Relaxed structures from a DFT study of an O vacancy near the interface of SiO2 on the polar faces of GaN

They can include metastable forms and reference structures, such as a clean host or a free molecule. Learned potentials proposed many of the starting structures, and made any amorphous part.

A periodic cell (Ga158H12N150O145Si66, charge +1, net moment 1 μB), relaxed in HSE06:
531
Lattice="11.0371 11.4701 0 -11.9201 11.4701 0 0.483 -0.349 25.1699" pbc="T T T"
N -9.19 8.856 0.438
N -3.034 7.201 0.518
N -3.484 18.702 0.486
N -6.899 11.124 0.606
N -2.108 4.188 0.72
N 3.204 5.756 0.742
N -6.084 8.016 0.682
N 5.374 8.026 0.688
N 4.589 11.09 0.653
N -2.536 15.647 0.664
N -5.681 16.37 0.738
N 2.771 17.202 0.719
N -0.331 17.942 0.712
N 0.107 6.473 0.763
N 2.301 8.766 0.758
N -0.758 9.544 0.838
N 1.49 11.811 0.778
N 0.582 14.903 0.808
N 5.795 16.353 0.753
N -1.224 21.037 0.83
N -1.18 1.197 0.917
N 1.002 3.474 0.87
N -3.772 10.349 0.858
N 7.71 10.363 0.868
N -10.049 11.933 0.863
N -1.569 12.632 0.855
N -4.715 13.399 0.881
N 6.743 13.399 0.916
N -7.809 14.195 0.965
N 3.66 14.166 0.981
Ga -7.417 9.354 1.218
Ga -3.897 16.904 1.24
Ga -3.481 5.435 1.284
Ga -1.252 7.725 1.29
Ga -4.299 8.543 1.328
Ga 7.196 8.556 1.341
Ga -10.461 10.089 1.328
Ga -0.79 16.188 1.34
Ga 1.43 18.534 1.264
Ga -1.668 19.205 1.251
Ga 2.761 3.979 1.449
Ga -0.377 4.727 1.399
Ga 4.997 6.203 1.396
Ga 1.836 6.989 1.448
Ga 4.094 9.356 1.367
Ga 1.003 10.058 1.44
Ga -5.173 11.588 1.385
Ga 6.311 11.594 1.419
Ga 3.278 12.331 1.391
Ga -8.215 12.355 1.358
Ga 0.172 13.115 1.431
Ga -2.914 13.884 1.395
Ga 2.323 15.459 1.433
Ga 4.544 17.679 1.372
Ga 0.549 1.704 1.516
Ga -2.517 2.436 1.456
Ga -2.029 10.879 1.479
Ga 9.45 10.895 1.506
Ga -6.032 14.659 1.514
Ga 5.424 14.659 1.532
N -7.397 9.319 3.216
N -3.863 16.964 3.231
N 1.448 18.517 3.242
N -1.677 19.242 3.235
N -0.343 4.719 3.346
N -3.43 5.494 3.267
N 4.977 6.257 3.325
N -1.237 7.769 3.269
N -4.3 8.534 3.28
N 7.178 8.532 3.283
N 4.095 9.312 3.31
N -5.177 11.593 3.339
N -8.251 12.361 3.332
N -0.774 16.182 3.294
N 4.535 17.728 3.31
N 0.571 21.54 3.284
N 0.573 1.678 3.43
N 2.764 3.975 3.376
N 1.881 7.016 3.365
N 1.007 10.062 3.355
N -2.066 10.84 3.403
N 9.41 10.844 3.424
N 6.301 11.59 3.369
N 3.227 12.348 3.353
N 0.156 13.128 3.365
N -2.96 13.897 3.351
N 8.5 13.907 3.402
N -6.05 14.662 3.424
N 5.416 14.661 3.444
N 2.319 15.445 3.362
Ga -6.077 8.051 3.924
Ga -9.138 8.815 3.93
Ga -2.546 15.701 3.939
Ga 2.764 17.241 3.943
Ga -0.327 17.984 3.892
Ga -3.415 18.724 3.933
Ga -1.184 21.007 3.95
Ga 0.994 3.47 4.015
Ga -2.119 4.237 3.983
Ga -5.177 4.999 3.986
Ga 3.223 5.747 4.002
Ga 0.086 6.508 3.97
Ga -2.992 7.259 3.952
Ga 5.421 8.037 3.972
Ga 2.34 8.806 3.997
Ga -0.764 9.535 3.984
Ga -3.852 10.316 3.965
Ga 7.631 10.314 3.985
Ga -6.942 11.079 3.959
Ga 4.544 11.087 4.01
Ga -10.016 11.845 3.972
Ga 1.462 11.848 4.001
Ga -1.623 12.635 4
Ga 9.838 12.639 4.038
Ga -4.723 13.369 3.995
Ga 6.74 13.375 4.024
Ga -7.833 14.143 4.005
Ga 3.633 14.151 4.009
Ga 0.552 14.928 3.974
Ga -5.6 16.462 3.978
N 0.994 3.46 5.94
N -2.115 4.242 5.926
N 3.23 5.753 5.93
N 0.112 6.516 5.92
N -2.983 7.274 5.909
N -6.062 8.048 5.893
N 5.424 8.04 5.924
N -9.134 8.825 5.888
N 2.345 8.822 5.937
N -0.743 9.55 5.923
N -3.849 10.32 5.918
N 7.63 10.316 5.933
N -6.939 11.086 5.919
N -10.03 11.848 5.92
N 1.446 11.847 5.938
N -1.634 12.629 5.947
N -4.746 13.383 5.929
N 0.548 14.921 5.906
N -2.554 15.708 5.889
N -5.617 16.468 5.92
N 5.855 16.471 5.928
N 2.779 17.229 5.886
N -0.321 17.985 5.862
N -3.419 18.74 5.891
N -1.178 21.021 5.897
N 4.54 11.087 5.955
N 9.839 12.63 5.977
N 6.726 13.383 5.954
N -7.844 14.159 5.95
N 3.627 14.159 5.953
Ga 1.901 7.027 6.535
Ga -2.075 10.821 6.548
Ga 9.413 10.813 6.549
Ga -2.982 13.917 6.524
Ga 8.492 13.919 6.547
Ga 2.297 15.462 6.547
Ga -0.777 16.194 6.515
Ga 1.458 18.504 6.497
Ga -1.652 19.253 6.531
Ga 0.591 1.667 6.574
Ga 2.748 3.981 6.576
Ga -0.34 4.72 6.556
Ga -3.436 5.506 6.601
Ga 4.988 6.259 6.596
Ga -1.225 7.787 6.564
Ga -4.301 8.547 6.572
Ga 7.191 8.54 6.581
Ga -7.373 9.308 6.571
Ga 4.11 9.305 6.602
Ga 1.004 10.077 6.6
Ga -5.17 11.597 6.561
Ga 6.314 11.596 6.582
Ga -8.273 12.358 6.556
Ga 3.202 12.363 6.573
Ga 0.144 13.141 6.57
Ga -6.061 14.68 6.552
Ga 5.408 14.687 6.559
Ga -3.866 16.971 6.584
Ga 4.533 17.74 6.57
Ga 0.569 21.546 6.573
N -3.002 13.919 8.45
N 1.481 18.511 8.422
N 0.604 1.664 8.525
N 2.713 4.002 8.509
N -0.343 4.708 8.491
N 4.988 6.265 8.549
N 1.925 7.04 8.454
N -1.224 7.794 8.508
N 7.197 8.55 8.538
N -4.288 8.554 8.533
N -7.357 9.311 8.543
N -2.052 10.808 8.493
N 9.433 10.805 8.493
N -5.161 11.605 8.515
N 6.321 11.604 8.53
N -8.281 12.366 8.504
N 3.194 12.367 8.514
N 0.158 13.134 8.52
N 8.477 13.922 8.469
N -6.078 14.694 8.497
N 5.396 14.698 8.5
N 2.266 15.479 8.484
N -0.785 16.179 8.457
N -3.891 16.972 8.544
N 4.54 17.74 8.53
N -1.661 19.263 8.482
N 0.57 21.557 8.545
N -3.452 5.507 8.559
N 4.124 9.309 8.566
N 1.009 10.086 8.566
Ga 0.153 6.515 9.013
Ga -1.659 12.64 9.012
Ga 9.824 12.638 9.014
Ga -0.287 17.983 8.989
Ga -2.114 4.219 9.139
Ga -6.936 11.128 9.121
Ga 4.543 11.13 9.129
Ga -4.758 13.413 9.124
Ga 6.719 13.418 9.127
Ga -7.871 14.191 9.064
Ga 3.599 14.199 9.052
Ga -2.551 15.685 9.118
Ga 1.887 20.26 9.134
Ga 0.971 3.452 9.2
Ga 3.212 5.764 9.19
Ga -2.977 7.282 9.206
Ga -6.024 8.022 9.204
Ga 5.461 8.02 9.215
Ga 2.328 8.791 9.161
Ga -0.741 9.542 9.217
Ga -3.812 10.338 9.165
Ga 7.675 10.335 9.165
Ga -10.016 11.86 9.228
Ga 1.457 11.863 9.234
Ga 0.527 14.927 9.181
Ga -5.655 16.446 9.244
Ga 5.816 16.455 9.238
Ga 2.765 17.239 9.171
Ga -3.409 18.744 9.193
Ga -1.174 21.007 9.204
N 0.221 6.523 10.874
N -1.693 12.654 10.884
N 9.789 12.654 10.887
N -7.934 14.226 10.945
N 3.535 14.234 10.93
N -0.223 17.987 10.853
N -2.128 4.211 11.076
N 3.225 5.764 11.108
N 2.373 8.804 11.107
N -3.743 10.369 11.11
N 7.743 10.368 11.105
N -6.948 11.148 11.103
N 4.531 11.155 11.107
N -4.799 13.425 11.07
N 6.681 13.432 11.067
N -2.568 15.675 11.054
N 2.78 17.235 11.093
N 1.927 20.269 11.079
N 0.891 3.428 11.217
N -2.977 7.275 11.177
N -5.999 8.052 11.222
N 5.484 8.054 11.224
N -0.696 9.489 11.249
N 0.448 14.898 11.198
N 5.771 16.432 11.245
N -3.412 18.735 11.166
N -1.13 20.954 11.245
N -9.993 11.876 11.276
N 1.482 11.877 11.284
N -5.706 16.423 11.254
Ga -7.357 9.338 11.464
Ga 4.129 9.345 11.478
Ga -0.38 4.847 11.61
Ga -0.822 16.312 11.592
Ga 0.43 1.57 11.706
Ga -1.136 7.598 11.672
Ga -1.947 10.911 11.672
Ga 9.539 10.908 11.668
Ga -5.125 11.63 11.694
Ga 6.36 11.635 11.678
Ga -8.177 12.515 11.73
Ga 3.299 12.525 11.714
Ga -0.016 13.044 11.7
Ga -3.003 13.886 11.654
Ga 8.477 13.886 11.655
Ga -6.204 14.586 11.723
Ga 5.273 14.599 11.702
Ga -1.574 19.062 11.66
Ga 2.714 3.995 11.79
Ga -3.466 5.456 11.774
Ga 1.891 6.998 11.791
Ga 2.266 15.469 11.779
Ga -3.901 16.916 11.765
Ga 1.446 18.47 11.771
Ga -4.214 8.624 11.887
Ga 7.274 8.618 11.87
Ga 1.085 10.036 11.928
Ga 0.655 21.504 11.914
Ga 4.912 6.27 11.958
Ga 4.465 17.739 11.956
O -0.863 6.068 13.049
O -1.296 17.519 13.04
O -0.956 11.821 13.169
O 10.534 11.821 13.169
O -7.046 13.524 13.204
O 4.445 13.587 13.179
H 2.731 3.923 13.318
H 1.671 6.928 13.303
H 2.263 15.403 13.309
H 1.221 18.419 13.284
O -5.269 11.33 13.437
O 6.222 11.313 13.415
O -2.967 13.48 13.418
O 8.505 13.466 13.415
O -3.304 5.349 13.566
O -3.727 16.766 13.553
O 7.424 8.946 13.657
O -4.08 8.964 13.675
O -9.971 9.794 13.655
O 1.413 9.755 13.679
O 4.783 6.418 13.778
O 4.347 17.85 13.78
Si -1.878 5.602 14.242
Si -2.087 12.418 14.241
Si 9.394 12.411 14.236
Si -2.31 17.051 14.235
Si -4.399 10.383 14.396
Si 7.095 10.364 14.369
O -2.969 11.14 14.727
O 8.52 11.122 14.709
O 3.56 10.646 14.836
Si -6.966 13.903 14.806
Si 4.529 13.961 14.777
O -1.335 4.257 14.924
O -8.305 8.086 14.903
O 3.13 8.091 14.928
Si -9.079 9.502 14.947
Si 2.375 9.519 14.932
O -5.868 15.115 14.865
O 5.62 15.172 14.874
O -7.921 10.645 14.995
O -1.753 15.733 14.955
Si 3.915 6.692 15.111
Si 3.491 18.148 15.117
O 2.816 5.493 15.298
O -1.837 6.831 15.294
O -8.41 14.394 15.336
O 3.084 14.416 15.337
O 2.369 16.971 15.317
O -2.305 18.297 15.266
O -0.898 1.694 15.454
O -1.328 13.164 15.455
O 0.982 3.508 15.632
O 5.03 12.702 15.628
O -5.357 10.27 15.712
O 6.107 10.255 15.661
O -6.492 12.684 15.741
O 0.55 14.973 15.701
Si 4.749 11.123 15.841
Si -0.581 3.223 15.902
Si 2.483 4.035 15.906
Si -1.019 14.684 15.933
Si 2.055 15.513 15.937
Si -6.725 11.096 15.992
O -4.569 17.325 16.016
O -4.099 5.88 16.052
Si -5.155 15.798 16.151
Si 6.345 15.824 16.17
O 1.574 9.65 16.319
O 1.093 21.023 16.296
Si -3.417 18.422 16.418
O -6.693 6.784 16.534
O 4.771 6.796 16.523
Si -2.938 6.968 16.455
O 8.176 8.529 16.63
O -3.245 8.548 16.676
O -4.022 14.791 16.694
O 7.476 14.803 16.692
O -1.422 21.32 16.82
O -0.945 9.914 16.868
O 4.195 10.932 17.336
O -6.31 15.924 17.284
O 5.2 15.932 17.315
O -1.109 3.396 17.439
Si 9.018 9.655 17.45
O 2.574 4.139 17.494
Si 0.525 9.628 17.52
Si -2.419 9.68 17.505
O -7.207 10.829 17.512
O -1.579 14.828 17.464
O 2.187 15.618 17.521
Si 0.04 21.046 17.488
O 8.134 10.996 17.621
O -3.35 10.987 17.701
Si 5.252 5.943 17.834
O -2.83 17.954 17.85
O -2.354 6.492 17.884
Si 4.834 17.421 17.861
Si -2.632 3.237 18.023
Si -3.109 14.692 18.035
O 0.551 8.185 18.285
O 0.066 19.63 18.291
O -10.599 10.779 18.513
O 0.931 10.798 18.58
O -4.872 6.441 18.702
O 6.578 6.435 18.675
Si 4.446 11.418 18.844
O -3.367 13.314 18.816
O 8.195 13.31 18.783
Si 2.723 4.878 18.898
O 4.041 5.825 18.892
Si 7.583 11.827 18.911
Si 2.303 16.367 18.926
O 3.623 17.313 18.921
O -2.045 9.242 19.026
O 9.357 9.213 18.978
Si -7.022 11.302 19.047
Si -3.888 11.803 19.007
O 5.99 11.849 18.993
Si -3.808 17.452 19.041
O -3.105 4.375 19.085
Si -3.337 5.98 19.067
O -3.573 15.849 19.081
O 1.44 5.811 19.22
O -5.473 11.72 19.202
O 3.567 12.737 19.18
O 1.011 17.294 19.223
O -7.904 12.641 19.306
Si 0.999 7.323 19.584
Si 0.523 18.787 19.596
O 4.052 10.123 19.742
O 2.898 3.663 19.928
O -7.465 10.066 20.028
Si -10.761 11.338 20.027
O 2.44 15.161 19.972
Si 0.823 11.317 20.119
O 1.606 1.413 20.199
O 2.305 8.053 20.208
Si 9.39 10.127 20.319
O -3.251 11.141 20.349
O 8.108 11.102 20.271
O 1.266 12.86 20.322
Si -8.837 13.573 20.255
Si 2.719 13.606 20.259
O 1.786 19.548 20.253
Si -2 10.13 20.384
O -3.352 18.108 20.436
O -2.859 6.618 20.465
O 10.662 11.11 20.461
O -0.698 11.064 20.583
O -0.726 18.638 20.644
O -0.228 7.197 20.665
Si 3.021 9.404 20.769
Si -8.641 9.405 20.941
O -9.821 10.506 21.041
O 1.814 10.454 21.064
Si -1.706 7.388 21.299
Si -2.195 18.868 21.269
O -2.504 20.45 21.446
O -2.036 8.961 21.486
O 3.603 13.687 21.607
O -8.101 13.658 21.69
O -6.515 11.612 22.349
O 4.905 11.52 22.352
O -8.266 8.975 22.472
O -1.808 6.791 22.834
Si -7.177 12.986 22.803
Si 4.429 12.986 22.78
O -2.328 18.281 22.806
O -5.802 8.967 23.41
O 5.548 8.973 23.359
O 5.028 4.981 23.496
O 0.758 11.998 23.548
O 5.647 13.737 23.546
O 4.474 15.942 23.516
O -0.902 16.128 23.5
O 0.685 19.109 23.508
O -1.705 2.262 23.625
O -0.418 4.619 23.568
O 2.32 5.027 23.572
O -4.536 6.547 23.648
O 1.343 7.645 23.625
O -1.923 13.681 23.579
O -6.106 13.924 23.574
O -3.569 15.775 23.597
O 1.879 16.487 23.577
O -3.1 4.478 23.669
O 6.929 6.631 23.653
O 1.1 1.19 23.758
O 8.204 8.694 23.823
O 2.657 9.964 23.791
O -1.606 10.57 23.842
Ga -5.905 10.709 23.776
Ga 5.547 10.716 23.818
O 9.865 10.677 23.839
O -4.154 11.217 23.834
O 3.813 18.38 23.801
Si 1.833 20.175 23.785
Si -2.974 7.021 23.939
O 3.964 7.212 23.899
O -3.244 8.604 23.855
O -9.89 10.187 23.895
O 7.287 11.239 23.862
O 3.269 12.59 23.927
Ga 0.325 17.368 23.919
Si -3.428 18.596 23.932
Ga 0.762 5.901 23.982
Ga -0.967 12.243 24.048
O -8.248 12.455 23.957
Si -2.103 15.212 24.006
Ga 6.167 15.502 23.966
Ga -5.346 15.58 23.957
Ga -0.646 0.912 24.113
Si -1.688 3.793 24.07
Si 3.701 5.489 24.147
Si -5.762 7.562 24.081
Si 5.696 7.619 24.11
Si 3.328 16.849 24.093
Si 2.626 8.388 24.181
Si 2.112 11.495 24.18
Si -3.076 10.136 24.259
Si 8.408 10.208 24.276
Si -9.644 11.731 24.277
H 1.484 3.062 25.019
H -0.331 9.31 24.992
H -4.26 13.002 25.029
H 1.115 14.57 24.957
H -0.786 20.815 24.987
H 7.193 13.014 25.062
H 4.203 13.821 25.136
H -7.227 13.862 25.12
